Relaxed structures from a DFT study of these cases:
- a Si dangling bond (backed by three N) with added S near the interface of SiO2 on Si3N4
- a Si dangling bond (backed by three N) near the interface of SiO2 on Si3N4

They can include metastable forms and reference structures, such as a clean host or a free molecule. Learned potentials proposed many of the starting structures, and made any amorphous part.

A periodic cell (H10N81O75SSi97, charge -1), relaxed in r2SCAN:
264
Lattice="11.3 0 0 0 11.3 0 0.0291 0.0511 25.4063" pbc="T T T"
O 6.301 10.146 0.129
Si 6.869 8.626 0.238
N 1.793 6.47 0.334
Si 3.21 9.73 0.299
O 10.503 10.591 0.307
O 8.996 5.902 0.361
N 10.715 7.863 0.417
Si 9.627 2.254 0.671
O 4.989 5.93 0.784
N 4.184 8.369 0.809
O 11.08 2.948 0.918
N 1.669 9.268 0.861
Si 1.149 2.015 1.043
Si 6.12 4.806 1.074
N 3.772 11.15 1.073
N 8.299 3.102 1.271
Si 3.474 3.832 1.314
Si 5.505 10.917 1.271
Si 10.007 6.617 1.406
N 6.26 1.047 1.598
O 2.555 2.537 1.652
N 5.084 3.518 1.712
N 9.255 0.869 1.808
N 6.627 7.969 1.824
Si 10.616 11.128 1.872
N 11.204 5.506 1.988
Si 1.525 6.133 1.956
Si 7.769 1.601 2.058
N 0.672 0.883 2.203
N 2.713 4.961 2.328
N 7.108 5.286 2.419
Si 5.029 8.419 2.373
Si 1.301 9.19 2.562
Si 5.513 2.162 2.713
Si 8.036 3.897 2.787
N 10.977 9.768 2.836
N 5.205 10.062 2.789
N 9.149 7.107 2.897
H 10.264 9.056 2.949
Si 3.753 11.025 2.874
Si 7.393 6.928 2.951
N 1.475 7.542 3.065
N 7.072 2.553 3.392
Si 10.978 4.615 3.443
H 3.616 6.899 3.472
N 2.382 10.183 3.49
N 4.301 1.272 3.619
N 0.877 3.422 3.727
N 9.489 3.845 3.716
N 4.407 7.487 3.686
Si 0.705 1.692 3.824
Si 2.381 4.243 3.847
H 9.716 1.845 4.092
N 10.464 1.263 4.435
Si 9.658 6.715 4.542
N 11.163 5.993 4.627
N 6.826 7.368 4.576
N 2.417 5.67 4.726
Si 1.341 6.919 4.723
N 1.957 1.133 4.891
N 3.427 3.521 4.99
Si 3.522 1.859 5.106
N 8.448 5.544 5.124
Si 1.897 10.703 5.084
H 7.391 2.468 5.194
Si 5.242 7.202 5.166
Si 9.036 4.001 5.444
N 0.333 10.376 5.647
Si 10.289 0.285 5.77
N 9.266 7.774 5.848
N 8.058 2.698 5.938
Si 7.785 6.837 5.927
Si 3.3 4.987 5.966
N 4.862 5.655 6.022
N 1.841 7.697 6.21
N 3.085 10.133 6.21
H 10.902 4.927 6.335
N 8.925 10.67 6.265
H 5.562 10.67 6.385
N 10.222 4.227 6.608
N 5.059 8.268 6.553
N 4.183 1.527 6.673
Si 3.353 8.514 6.793
Si 9.276 9.069 6.909
Si 4.295 11.121 6.949
N 10.766 0.821 7.293
N 2.264 5.167 7.37
Si 5.793 5.269 7.443
N 6.991 6.553 7.387
Si 0.371 10.606 7.356
Si 7.484 2.476 7.539
N 6.08 3.54 7.644
N 7.669 9.172 7.711
Si 7.98 10.894 7.741
Si 1.815 6.791 7.752
N 6.796 0.862 7.904
Si 6.326 8.129 7.879
N 10.757 9.279 7.955
N 1.649 0.152 8.134
Si 4.699 2.544 8.085
N 0.653 3.091 8.225
Si 10.315 3.724 8.207
N 3.154 7.689 8.32
Si 0.561 1.444 8.403
N 8.959 2.665 8.454
Si 1.975 4.048 8.633
N 4.226 10.834 8.675
N 3.304 3.099 8.876
N 4.904 5.552 8.857
N 0.59 6.957 8.971
Si 5.669 0.355 9.231
N 8.879 11.158 9.185
Si 0.239 8.594 9.295
Si 2.617 10.947 9.431
Si 4.287 7.025 9.452
N 5.574 8.18 9.462
Si 9.413 1.46 9.589
N 10.318 4.705 9.571
H 5.324 5.037 9.627
N 5.118 1.847 9.704
H 9.416 5.159 9.795
N 1.693 9.536 9.887
N 11.101 1.232 9.962
N 1.725 4.816 10.157
Si 0.236 5.703 10.202
S 8.507 6.969 10.327
N 6.466 10.636 10.296
Si 3.595 2.307 10.414
N 2.433 1 10.642
Si 8.036 11.185 10.671
N 10.892 8.75 10.947
Si 5.868 9.129 10.871
N 8.44 1.586 10.975
N 3.851 6.511 11.044
H 10.317 9.596 11.05
Si 0.683 0.883 11.372
Si 2.924 5.028 11.361
Si 1.244 9.232 11.515
N 3.686 3.481 11.713
N 11.196 6.287 11.797
Si 9.838 7.439 11.792
N 4.438 9.204 11.911
O 6.963 8.754 12.02
N 8.739 10.744 12.191
Si 3.767 7.653 12.339
N 1 10.709 12.28
N 2.041 8.021 12.427
Si 9.101 1.164 12.478
N 10.803 1.604 12.587
O 2.216 5.422 12.78
O 5.604 4.774 12.943
Si 1.124 6.627 12.939
Si 7.504 9.916 13.036
N 6.134 11.074 13.043
Si 4.558 3.55 13.255
N 9.6 8.081 13.283
Si 4.645 10.268 13.323
O 3.296 11.166 13.543
O 5.459 2.267 13.593
O 8.086 1.618 13.682
N 4.627 7.07 13.776
Si 1.733 10.77 13.821
Si 6.54 1.149 13.966
Si 5.993 5.984 13.954
Si 0.126 1.897 14.13
O 7.391 6.791 14.078
O 1.212 3.083 14.177
O 0.868 6.873 14.535
Si 8.517 7.963 14.497
O 0.921 0.577 14.638
O 3.618 3.735 14.613
O 1.583 9.448 14.698
N 7.633 9.48 14.687
N 4.882 9.567 14.907
O 10.28 2.212 15.206
Si 4.521 7.948 15.266
Si 2.264 3.291 15.407
O 6.088 5.14 15.363
O 6.411 0.554 15.488
Si 1.538 8.033 15.46
Si 6.339 10.201 15.629
O 3.057 7.662 15.879
O 9.17 7.822 15.991
O 2.444 1.874 16.239
O 5.62 7.424 16.368
O 1.54 4.354 16.454
Si 6.331 5.993 16.712
Si 10.258 2.004 16.8
O 10.517 5.789 16.822
O 0.809 8.251 16.882
O 8.763 1.561 17.156
Si 9.319 6.806 17.211
O 0.097 0.968 17.27
O 7.846 6.1 17.293
O 6.194 9.978 17.25
Si 1.705 0.903 17.365
Si 0.224 4.67 17.394
O 1.981 10.582 17.496
O 10.6 3.365 17.57
O 5.509 5.191 17.821
Si 1.219 9.258 18.091
O 4.71 2.817 18.366
Si 7.993 1.801 18.544
O 7.306 3.268 18.606
Si 5.853 10.786 18.61
O 4.396 0.181 18.746
O 6.85 0.722 18.734
O 2.279 1.593 18.724
O 9.681 7.489 18.667
O 11.099 9.71 18.742
Si 5.829 3.93 18.752
O 0.619 5.118 18.888
Si 3.847 1.664 19.113
O 2.094 8.399 19.193
Si 9.986 8.833 19.532
O 9.08 1.497 19.699
O 8.569 9.573 19.769
O 6.036 9.854 19.936
O 5.746 4.587 20.225
O 3.839 6.55 20.204
Si 0.742 4.976 20.487
Si 2.51 7.466 20.468
O 3.939 2.125 20.662
O 1.834 3.805 20.721
Si 7.378 9.845 20.847
O 1.321 6.439 20.939
O 10.609 8.735 21.047
Si 4.835 5.604 21.09
Si 8.982 0.99 21.23
O 10.652 4.55 21.275
Si 3.133 3.243 21.502
O 7.681 11.325 21.493
O 10.253 0.065 21.605
O 2.895 8.449 21.714
O 8.956 2.409 22.023
O 3.971 4.551 21.982
O 5.786 6.537 21.983
O 7.272 8.714 22.009
Si 10.843 9.952 22.122
Si 10.039 3.553 22.442
O 1.123 10.257 22.357
O 2.658 2.448 22.804
Si 6.809 7.407 22.871
O 11.279 2.675 22.977
Si 2.191 9.197 22.95
O 8.093 6.49 23.272
O 10.129 9.458 23.484
Si 1.399 2.927 23.664
O 9.329 4.328 23.684
O 1.441 4.61 23.738
O 1.272 8.137 23.776
O 3.67 6.55 23.994
O 3.221 9.82 24.052
Si 8.328 5.364 24.429
N 6.108 7.788 24.389
Si 2.534 5.502 24.564
H 9.532 1.817 24.707
O 1.491 1.865 24.889
O 6.911 4.771 25.006
Si 4.696 7.172 25.126
Si 9.96 9.268 25.075
O 3.354 4.239 25.17
O 8.44 8.888 25.344
Si 1.07 7.987 25.369

A periodic cell (H10N81O75SSi97, net moment 1 μB), relaxed in r2SCAN:
264
Lattice="11.3 0 0 0 11.3 0 0.0291 0.0511 25.4063" pbc="T T T"
O 6.302 10.153 0.134
Si 6.87 8.632 0.236
N 1.792 6.473 0.335
Si 3.213 9.738 0.303
O 10.505 10.594 0.315
O 8.999 5.905 0.364
N 10.718 7.87 0.42
Si 9.629 2.26 0.684
O 4.994 5.932 0.787
N 4.185 8.372 0.808
O 11.085 2.95 0.93
N 1.673 9.273 0.869
Si 1.154 2.019 1.051
Si 6.126 4.808 1.08
N 3.776 11.155 1.084
N 8.305 3.108 1.295
Si 3.479 3.834 1.319
Si 5.51 10.922 1.28
Si 10.009 6.622 1.404
N 6.269 1.049 1.618
O 2.558 2.542 1.666
N 5.089 3.521 1.724
N 9.262 0.873 1.822
N 6.628 7.973 1.822
Si 10.62 11.13 1.878
N 11.203 5.51 1.997
Si 1.526 6.134 1.957
Si 7.777 1.604 2.079
N 0.677 0.886 2.213
N 2.717 4.967 2.331
N 7.11 5.292 2.43
Si 5.03 8.421 2.368
Si 1.303 9.195 2.568
Si 5.519 2.166 2.727
Si 8.037 3.903 2.807
N 10.98 9.774 2.849
N 5.205 10.06 2.797
Si 7.394 6.936 2.948
N 9.151 7.119 2.893
H 10.267 9.056 2.94
Si 3.756 11.024 2.881
N 1.475 7.545 3.069
N 7.076 2.556 3.418
Si 10.98 4.619 3.451
H 3.622 6.888 3.461
N 2.382 10.185 3.506
N 4.306 1.27 3.631
N 0.879 3.428 3.739
N 9.493 3.849 3.744
N 4.402 7.488 3.682
Si 0.709 1.697 3.827
Si 2.385 4.244 3.845
H 9.725 1.87 4.099
N 10.466 1.283 4.449
Si 9.657 6.728 4.531
N 11.159 5.999 4.639
N 6.823 7.392 4.577
N 2.415 5.669 4.731
Si 1.341 6.921 4.719
N 1.958 1.141 4.904
N 3.436 3.524 4.988
Si 3.525 1.861 5.105
N 8.433 5.562 5.105
Si 1.893 10.713 5.094
H 7.429 2.463 5.213
Si 5.24 7.211 5.155
Si 9.031 4.035 5.464
N 0.328 10.401 5.67
Si 10.285 0.303 5.778
N 9.268 7.781 5.848
Si 7.783 6.853 5.919
N 8.079 2.715 5.97
Si 3.31 4.985 5.958
N 4.868 5.663 6.018
N 1.844 7.698 6.21
N 3.073 10.14 6.233
N 8.922 10.68 6.272
H 10.837 5.043 6.389
H 5.557 10.674 6.407
N 5.056 8.272 6.555
N 4.179 1.531 6.683
N 10.158 4.348 6.679
Si 3.348 8.519 6.796
Si 9.29 9.08 6.901
Si 4.286 11.126 6.963
N 10.742 0.847 7.313
N 2.28 5.162 7.37
Si 5.794 5.272 7.433
N 6.998 6.557 7.391
Si 0.362 10.629 7.378
Si 7.475 2.491 7.558
N 6.068 3.543 7.65
Si 1.82 6.785 7.736
N 7.683 9.166 7.734
Si 7.98 10.895 7.744
N 6.804 0.872 7.918
Si 6.324 8.136 7.856
N 10.759 9.28 7.957
N 1.638 0.196 8.149
Si 4.681 2.547 8.088
Si 10.258 3.79 8.246
N 0.59 3.152 8.27
N 3.154 7.683 8.325
Si 0.541 1.485 8.409
N 8.942 2.707 8.514
Si 1.966 4.058 8.634
N 4.224 10.84 8.693
N 3.269 3.076 8.883
N 4.905 5.544 8.853
N 0.566 6.931 8.935
Si 5.67 0.37 9.237
N 8.882 11.155 9.187
Si 0.229 8.594 9.311
Si 4.29 7.016 9.443
Si 2.603 10.954 9.438
N 5.596 8.162 9.462
Si 9.416 1.447 9.589
N 10.231 4.832 9.637
H 5.306 5.008 9.616
N 5.107 1.859 9.712
N 1.697 9.536 9.874
N 11.099 1.265 9.975
N 1.729 4.827 10.17
Si 0.272 5.739 10.216
N 6.472 10.648 10.302
Si 3.577 2.291 10.423
H 9.62 4.463 10.358
S 8.404 6.732 10.58
N 2.424 0.984 10.674
Si 8.06 11.169 10.68
Si 5.851 9.148 10.845
N 10.917 8.671 10.91
N 8.45 1.572 10.986
N 3.867 6.501 11.041
Si 0.662 0.857 11.38
Si 2.944 5.021 11.362
Si 1.181 9.207 11.477
N 3.681 3.472 11.718
Si 9.968 7.502 11.744
N 11.189 6.237 11.849
N 4.453 9.195 11.915
O 7.013 8.746 11.95
N 8.708 10.746 12.238
Si 3.768 7.648 12.324
N 0.953 10.675 12.287
N 2.041 8.012 12.417
Si 9.089 1.162 12.499
N 10.789 1.598 12.601
O 2.247 5.411 12.793
O 5.61 4.75 12.93
Si 1.163 6.609 12.951
Si 7.431 9.946 13.013
N 6.088 11.077 13.042
Si 4.541 3.543 13.261
N 9.596 8.15 13.29
Si 4.607 10.262 13.324
H 10.127 9.007 13.423
O 3.261 11.149 13.542
O 5.428 2.255 13.609
O 8.059 1.629 13.69
N 4.663 7.065 13.756
Si 1.7 10.751 13.815
Si 6.013 5.968 13.918
O 7.457 6.758 13.936
Si 6.52 1.151 13.974
Si 0.123 1.895 14.139
O 1.221 3.071 14.174
O 0.84 6.876 14.529
Si 8.425 7.95 14.525
O 0.9 0.561 14.641
O 3.617 3.75 14.624
O 1.53 9.426 14.693
N 7.58 9.452 14.659
N 4.852 9.558 14.906
O 10.278 2.223 15.211
Si 4.523 7.928 15.249
O 6.177 5.159 15.329
Si 2.261 3.287 15.415
O 6.399 0.536 15.487
Si 1.536 8.018 15.469
Si 6.293 10.194 15.644
O 3.057 7.626 15.842
O 9.154 7.783 15.957
O 2.441 1.866 16.235
O 5.644 7.414 16.333
O 1.531 4.352 16.453
Si 6.34 5.98 16.71
Si 10.253 2.006 16.808
O 10.514 5.787 16.818
O 0.82 8.234 16.892
O 8.758 1.558 17.151
Si 9.322 6.797 17.225
O 0.094 0.968 17.264
O 7.842 6.11 17.311
O 6.168 9.959 17.254
Si 1.701 0.898 17.366
Si 0.222 4.668 17.406
O 1.978 10.575 17.48
O 10.592 3.368 17.578
O 5.488 5.155 17.768
Si 1.222 9.257 18.101
O 4.694 2.803 18.361
Si 7.984 1.794 18.54
O 7.29 3.26 18.587
Si 5.842 10.776 18.623
O 6.843 0.71 18.709
O 2.27 1.582 18.726
Si 5.813 3.918 18.739
O 9.683 7.509 18.652
O 11.098 9.715 18.732
O 4.385 0.17 18.753
O 0.612 5.126 18.894
Si 3.837 1.654 19.122
O 2.098 8.406 19.198
Si 9.987 8.848 19.538
O 9.067 1.497 19.695
O 8.565 9.576 19.765
O 6.037 9.846 19.942
O 5.741 4.608 20.192
O 3.84 6.558 20.203
Si 0.746 4.981 20.497
Si 2.514 7.472 20.479
O 3.938 2.121 20.665
O 1.845 3.812 20.715
O 1.323 6.446 20.941
Si 7.38 9.845 20.855
O 10.614 8.744 21.045
Si 4.839 5.611 21.085
Si 8.98 0.994 21.231
O 10.658 4.551 21.281
Si 3.137 3.245 21.506
O 7.678 11.329 21.49
O 10.252 0.068 21.596
O 2.899 8.458 21.719
O 8.96 2.413 22.019
O 3.987 4.548 21.975
O 5.795 6.538 21.976
O 7.283 8.713 22.011
Si 10.847 9.961 22.125
Si 10.043 3.553 22.449
O 1.127 10.266 22.356
O 2.66 2.452 22.806
Si 6.814 7.405 22.873
O 11.282 2.674 22.982
Si 2.195 9.209 22.956
O 8.095 6.487 23.275
O 10.133 9.467 23.486
Si 1.403 2.929 23.67
O 9.334 4.327 23.69
O 1.446 4.612 23.738
O 1.277 8.149 23.781
O 3.673 6.549 23.995
O 3.223 9.834 24.057
Si 8.331 5.362 24.433
N 6.109 7.792 24.387
Si 2.536 5.503 24.568
H 9.527 1.827 24.72
O 1.498 1.87 24.897
O 6.917 4.767 25.014
Si 4.7 7.172 25.126
Si 9.961 9.274 25.077
O 3.355 4.239 25.176
O 8.442 8.891 25.341
Si 1.074 7.993 25.373

A periodic cell (H10N81O75SSi97, charge +1), relaxed in r2SCAN:
264
Lattice="11.3 0 0 0 11.3 0 0.0291 0.0511 25.4063" pbc="T T T"
O 6.297 10.162 0.126
Si 6.867 8.642 0.218
N 1.784 6.472 0.324
Si 3.209 9.747 0.289
O 10.503 10.598 0.31
O 8.997 5.902 0.359
N 10.717 7.877 0.413
Si 9.627 2.268 0.685
O 4.993 5.937 0.78
N 4.18 8.377 0.79
O 11.084 2.956 0.933
N 1.671 9.277 0.864
Si 1.154 2.025 1.048
Si 6.124 4.813 1.074
N 3.772 11.161 1.08
N 8.306 3.113 1.31
Si 3.481 3.838 1.314
Si 5.508 10.929 1.274
Si 10.006 6.63 1.388
N 6.272 1.051 1.628
O 2.552 2.553 1.676
N 5.089 3.526 1.726
N 9.263 0.878 1.825
N 6.622 7.981 1.805
Si 1.52 6.138 1.943
Si 10.618 11.134 1.869
N 11.195 5.518 2
Si 7.78 1.607 2.088
N 0.675 0.891 2.212
N 2.717 4.977 2.324
Si 5.022 8.426 2.346
N 7.105 5.3 2.43
Si 1.298 9.2 2.558
Si 5.519 2.171 2.728
Si 8.029 3.911 2.813
N 5.198 10.061 2.791
Si 7.387 6.949 2.928
N 9.145 7.136 2.879
H 10.264 9.061 2.915
N 10.977 9.782 2.851
Si 3.751 11.024 2.872
N 1.465 7.549 3.061
N 7.075 2.56 3.434
H 3.626 6.872 3.428
Si 10.973 4.63 3.451
N 2.375 10.189 3.509
N 4.303 1.27 3.628
N 0.87 3.439 3.741
N 4.387 7.491 3.66
Si 0.703 1.708 3.814
N 9.487 3.863 3.765
Si 2.378 4.249 3.828
H 9.726 1.909 4.088
N 10.458 1.316 4.448
Si 9.648 6.753 4.508
N 11.144 6.01 4.649
N 6.81 7.42 4.561
N 2.399 5.67 4.725
Si 1.332 6.926 4.701
N 1.949 1.155 4.901
N 3.435 3.529 4.973
Si 3.52 1.866 5.087
N 8.415 5.592 5.086
Si 5.226 7.227 5.128
Si 1.878 10.73 5.084
H 7.469 2.464 5.217
Si 9.012 4.08 5.47
N 0.311 10.444 5.678
Si 10.272 0.345 5.775
N 9.259 7.805 5.834
Si 3.307 4.985 5.933
Si 7.767 6.883 5.896
N 8.093 2.741 5.993
N 4.855 5.68 6.002
N 1.839 7.704 6.2
N 3.043 10.155 6.248
N 8.916 10.713 6.276
H 10.759 5.17 6.44
H 5.541 10.682 6.415
N 5.042 8.287 6.537
N 4.165 1.539 6.675
N 10.081 4.477 6.746
Si 3.338 8.532 6.786
Si 9.284 9.107 6.878
Si 4.266 11.137 6.96
N 10.724 0.908 7.317
N 2.27 5.154 7.357
Si 5.779 5.287 7.408
N 6.986 6.571 7.371
Si 0.35 10.678 7.378
Si 7.445 2.513 7.561
N 6.039 3.554 7.636
Si 1.833 6.785 7.705
N 7.681 9.18 7.729
Si 7.969 10.912 7.74
Si 6.312 8.152 7.825
N 6.796 0.891 7.918
N 10.756 9.311 7.948
Si 4.65 2.551 8.072
N 1.615 0.251 8.165
Si 10.19 3.837 8.259
N 3.151 7.682 8.319
Si 0.505 1.529 8.44
N 0.497 3.237 8.401
N 8.905 2.767 8.568
Si 1.958 4.08 8.634
N 4.207 10.851 8.693
N 4.889 5.538 8.834
N 3.216 3.044 8.869
N 0.565 6.931 8.915
Si 5.655 0.383 9.231
N 8.87 11.178 9.185
Si 0.233 8.615 9.281
Si 4.298 7.016 9.429
N 5.609 8.154 9.439
Si 2.588 10.973 9.435
Si 9.397 1.46 9.607
H 5.3 4.998 9.589
N 5.088 1.873 9.698
N 10.144 4.968 9.827
N 1.681 9.544 9.86
N 11.078 1.278 9.998
N 1.77 4.841 10.184
Si 0.405 5.824 10.248
S 8.852 6.237 10.196
N 6.463 10.658 10.287
Si 3.559 2.28 10.422
H 9.982 4.269 10.562
N 2.409 0.978 10.689
Si 8.048 11.175 10.681
Si 5.865 9.142 10.818
N 10.918 8.625 10.883
N 8.441 1.573 11.008
N 3.899 6.495 11.034
Si 0.652 0.846 11.397
Si 3.001 5.015 11.384
Si 1.185 9.195 11.469
N 3.683 3.449 11.718
Si 10.045 7.406 11.705
N 11.283 6.209 11.884
O 7.069 8.72 11.866
N 4.485 9.18 11.903
N 8.72 10.729 12.227
Si 3.803 7.642 12.319
N 0.94 10.651 12.285
N 2.069 8.008 12.399
Si 9.097 1.145 12.512
N 10.794 1.593 12.61
O 2.316 5.412 12.817
O 5.596 4.716 12.926
Si 1.24 6.61 12.996
Si 7.436 9.906 12.981
N 6.108 11.049 13.022
N 9.543 8.072 13.183
H 9.958 9.004 13.199
Si 4.545 3.499 13.271
Si 4.62 10.248 13.315
O 3.268 11.129 13.509
O 5.439 2.214 13.6
O 8.073 1.607 13.701
N 4.669 7.049 13.752
Si 1.71 10.734 13.812
Si 5.999 5.928 13.919
O 7.457 6.685 13.871
Si 6.537 1.117 13.97
Si 0.135 1.886 14.152
O 1.238 3.058 14.175
Si 8.412 7.879 14.476
O 0.909 0.544 14.63
O 3.631 3.711 14.63
O 0.875 6.873 14.551
N 7.58 9.386 14.616
O 1.566 9.409 14.689
N 4.86 9.543 14.892
O 10.292 2.219 15.218
Si 4.538 7.914 15.249
O 6.171 5.133 15.33
Si 2.272 3.261 15.43
O 6.429 0.491 15.474
Si 1.562 8.02 15.5
Si 6.309 10.153 15.636
O 3.081 7.615 15.863
O 9.183 7.707 15.877
O 2.445 1.836 16.235
O 5.679 7.401 16.306
O 1.552 4.332 16.46
Si 6.352 5.961 16.71
Si 10.264 1.995 16.818
O 10.539 5.762 16.81
O 0.827 8.232 16.905
O 8.763 1.558 17.141
Si 9.343 6.773 17.195
O 6.176 9.929 17.242
O 0.099 0.944 17.257
O 7.861 6.091 17.285
Si 1.705 0.879 17.378
Si 0.244 4.65 17.419
O 1.988 10.559 17.488
O 10.619 3.348 17.593
O 5.495 5.158 17.774
Si 1.228 9.252 18.122
O 4.688 2.802 18.353
Si 7.982 1.787 18.53
O 7.285 3.251 18.574
O 9.686 7.52 18.604
Si 5.843 10.763 18.608
O 4.39 0.165 18.729
O 6.848 0.693 18.678
O 2.271 1.574 18.73
Si 5.81 3.91 18.739
O 11.101 9.716 18.736
O 0.627 5.126 18.9
Si 3.842 1.646 19.118
O 2.1 8.394 19.209
Si 9.98 8.843 19.523
O 9.063 1.493 19.686
O 8.556 9.565 19.745
O 6.031 9.839 19.93
O 5.744 4.594 20.194
O 3.843 6.543 20.205
Si 0.756 4.971 20.506
Si 2.521 7.459 20.489
O 3.948 2.108 20.662
O 1.853 3.8 20.714
Si 7.376 9.838 20.842
O 1.329 6.436 20.955
O 10.598 8.728 21.033
Si 4.842 5.596 21.088
Si 8.977 0.988 21.222
O 10.665 4.54 21.28
Si 3.145 3.23 21.505
O 7.674 11.322 21.474
O 10.248 0.057 21.578
O 2.913 8.449 21.722
O 8.961 2.404 22.014
O 3.993 4.533 21.98
O 5.798 6.526 21.975
O 7.283 8.706 21.998
Si 10.843 9.951 22.107
O 1.124 10.254 22.326
Si 10.043 3.543 22.446
O 2.661 2.436 22.802
Si 6.816 7.402 22.862
Si 2.196 9.212 22.943
O 11.279 2.663 22.986
O 8.096 6.487 23.272
O 10.136 9.468 23.476
Si 1.404 2.92 23.662
O 9.332 4.32 23.686
O 1.447 4.604 23.73
O 1.278 8.155 23.774
O 3.67 6.547 23.987
O 3.214 9.849 24.047
Si 8.332 5.359 24.424
N 6.108 7.796 24.375
Si 2.534 5.5 24.556
H 9.517 1.835 24.722
O 1.502 1.871 24.899
O 6.919 4.764 25.014
Si 4.699 7.174 25.112
Si 9.959 9.28 25.064
O 3.355 4.24 25.172
O 8.44 8.899 25.335
Si 1.073 7.997 25.362
